Trigonal PbCrF6 from first principles

This crystal was built from SrMoF6 (R-3; itself a constructed crystal) by replacing Sr by Pb, then replacing Mo by Cr.

Method
The geometry is from PBEsol (Quantum ESPRESSO, 90 Ry cutoff) under symmetry constraints. Single-point runs followed with r2SCAN (VASP) and MS-B86bl (VASP). Values from the machine-learned potential PET-OMat-S follow a separate relaxation.

Computing times, on virtual CPUs of a shared Intel Xeon server
Method | k-points | One run
PBEsol (Quantum ESPRESSO) | 9×9×9 | 5.8 min on 16 CPUs
r2SCAN (VASP) | 9×9×9 | not given
MS-B86bl (VASP) | 9×9×9 | not given
HSE06 (VASP) | 5×5×5 | not given
PET-OMat-S | n/a | under 1 s on 1 CPU
One run is the wall time to compute the 8-atom cell from scratch, at fixed geometry with those k-points, plus any analysis of its bands, orbitals and charges, which differs between methods.

PBEsol often misses the gap of magnetic compounds like this one. MS-B86bl is a meta-GGA “made simple”, meant for molecules on metals. The density of states is a broadened average over interpolated bands, and can be 20% or more from the value at the Fermi level itself. The spins were started parallel, and another order may lie lower.

Properties
Property | Method and value
Formation energy (eV/atom) | PBEsol gives −2.498
Spin moment per atom (μB) | PBEsol gives 0.25, r2SCAN gives 0.25, MS-B86bl gives 0.25
Volume per atom (Å³) | PBEsol gives 15.23, PET-OMat-S gives 17.73
Bulk modulus (GPa) | PET-OMat-S gives 9
Density of states at E_F (states/eV per atom) | PBEsol gives 0.86, r2SCAN gives 0.60, MS-B86bl gives 0.79

It has no band gap in PBEsol, and the states at the Fermi level are mainly Cr d. PBEsol+DMFT in the program w2dynamics has no result, as its self-consistent loop didn't settle.

Stability
At 0 K, PET-OMat-S finds no imaginary vibration in a supercell of 64 atoms.

Structure
Trigonal, R-3 (No. 148, hexagonal axes), with a = 5.351 Å, c = 14.739 Å
F 18f (0.0640, 0.3804, 0.2385)
Pb 3a (0, 0, 0)
Cr 3b (0, 0, 1/2)